Relaxed structures: I4/m Zr5Te4(100) on Pm-3m TmTl(110)

1 cell of Zr5Te4(100) on 2 of TmTl(110), with [001] along [001]; the film is strained by −2.9% and −4.2% in the plane and +3.7% along its normal. The learned potential PET-MAD placed the film on the substrate, for up to three pairs of terminations. DFT then relaxed up to 6 Å on each side of the interface, with the rest of the substrate held and the rest of the film rigid, and the same atoms of each slab alone.

The interface (12 Te, 10 Tl, 10 Tm and 15 Zr atoms), relaxed in r2SCAN+rVV10:
47
Lattice="3.7073 0 0 0 10.4859 0 0 0 43.2" pbc="T T F"
Tl 1.846 2.63 6.712
Tl 1.846 7.873 6.712
Tm 3.699 0.01 6.811
Tm 3.699 5.253 6.811
Tl 1.852 0.009 9.519
Tm 3.704 2.627 9.538
Tl 1.852 5.252 9.519
Tm 3.704 7.87 9.538
Tm 0 0 12.216
Tl 1.854 2.622 12.216
Tm 0 5.243 12.216
Tl 1.854 7.865 12.216
Tl 1.869 10.332 14.651
Tm 3.388 2.601 14.877
Tm 3.342 7.655 15.011
Tl 1.531 5.158 15.195
Tm 0.257 10.336 17.096
Tl 1.428 2.85 17.449
Tl 1.065 7.338 17.836
Tm 2.812 5.101 18.996
Te 2.167 10.374 19.335
Zr 0.321 2.014 20.081
Zr 0.324 8.617 20.684
Te 2.18 3.619 21.647
Zr 2.179 0.418 22.22
Te 2.183 7.796 22.745
Zr 0.328 2.489 23.637
Zr 0.329 9.456 24.285
Te 0.33 5.119 24.707
Te 2.183 0.988 25.275
Zr 2.185 7.079 25.638
Zr 2.185 3.636 26.351
Te 0.33 8.693 27.191
Zr 0.331 5.669 27.78
Te 0.333 2.642 28.365
Zr 2.181 7.708 29.212
Zr 2.184 4.256 29.921
Te 2.186 10.35 30.284
Te 0.329 6.232 30.849
Zr 0.333 1.877 31.243
Zr 0.332 8.856 31.971
Te 2.184 3.556 32.783
Zr 2.185 0.456 33.336
Te 2.185 7.866 34.013
Zr 0.33 2.394 34.657
Zr 0.33 9.665 35.316
Te 2.184 1.085 36.454

The strained slab of I4/m Zr5Te4(100) alone (12 Te and 15 Zr atoms), relaxed in r2SCAN+rVV10:
27
Lattice="3.7073 0 0 0 10.4859 0 0 0 30.72" pbc="T T F"
Te 2.168 10.216 6.709
Zr 0.314 1.654 7.81
Zr 0.315 8.841 8.477
Te 2.168 3.429 9.154
Zr 2.168 0.329 9.779
Te 2.168 7.718 10.36
Zr 0.314 2.44 11.185
Zr 0.314 9.415 11.867
Te 0.316 5.061 12.281
Te 2.167 0.946 12.855
Zr 2.17 7.037 13.218
Zr 2.17 3.594 13.931
Te 0.315 8.65 14.771
Zr 0.315 5.626 15.36
Te 0.317 2.599 15.945
Zr 2.166 7.666 16.792
Zr 2.168 4.213 17.501
Te 2.171 10.308 17.864
Te 0.313 6.189 18.428
Zr 0.317 1.834 18.823
Zr 0.316 8.813 19.551
Te 2.168 3.513 20.363
Zr 2.169 0.413 20.916
Te 2.17 7.823 21.593
Zr 0.315 2.351 22.237
Zr 0.315 9.623 22.896
Te 2.169 1.042 24.034
